Relaxed crystal structures

HgBiAs (P3m1), relaxed in r2SCAN+rVV10:
{"group": "P3m1", "cell": {"a": 4.116, "c": 5.602}, "sites": [["Hg", "1a", 0, 0, 0], ["Bi", "1b", "1/3", "2/3", 0.3952], ["As", "1c", "2/3", "1/3", 0.6705]]}

HgBiP (P3m1), relaxed in r2SCAN+rVV10:
{"group": "P3m1", "cell": {"a": 4.004, "c": 5.552}, "sites": [["Hg", "1a", 0, 0, 0], ["Bi", "1b", "1/3", "2/3", 0.4111], ["P", "1c", "2/3", "1/3", 0.679]]}

HgSbAs (P3m1), relaxed in r2SCAN+rVV10:
{"group": "P3m1", "cell": {"a": 3.987, "c": 5.6}, "sites": [["Hg", "1a", 0, 0, 0], ["Sb", "1b", "1/3", "2/3", 0.3831], ["As", "1c", "2/3", "1/3", 0.6503]]}

CdBiAs (P3m1), relaxed in r2SCAN+rVV10:
{"group": "P3m1", "cell": {"a": 4.076, "c": 5.397}, "sites": [["Cd", "1a", 0, 0, 0], ["Bi", "1b", "1/3", "2/3", 0.3946], ["As", "1c", "2/3", "1/3", 0.7117]]}

HgBiSb (P3m1), relaxed in r2SCAN+rVV10:
{"group": "P3m1", "cell": {"a": 4.343, "c": 5.57}, "sites": [["Hg", "1a", 0, 0, 0], ["Bi", "1b", "1/3", "2/3", 0.3642], ["Sb", "1c", "2/3", "1/3", 0.6684]]}

HgBiSb (P3m1), relaxed in r2SCAN:
{"group": "P3m1", "cell": {"a": 4.385, "c": 5.745}, "sites": [["Hg", "1a", 0, 0, 0], ["Bi", "1b", "1/3", "2/3", 0.3711], ["Sb", "1c", "2/3", "1/3", 0.6585]]}

CdSbAs (P3m1), relaxed in r2SCAN+rVV10:
{"group": "P3m1", "cell": {"a": 3.959, "c": 5.396}, "sites": [["Cd", "1a", 0, 0, 0], ["Sb", "1b", "1/3", "2/3", 0.3785], ["As", "1c", "2/3", "1/3", 0.6779]]}
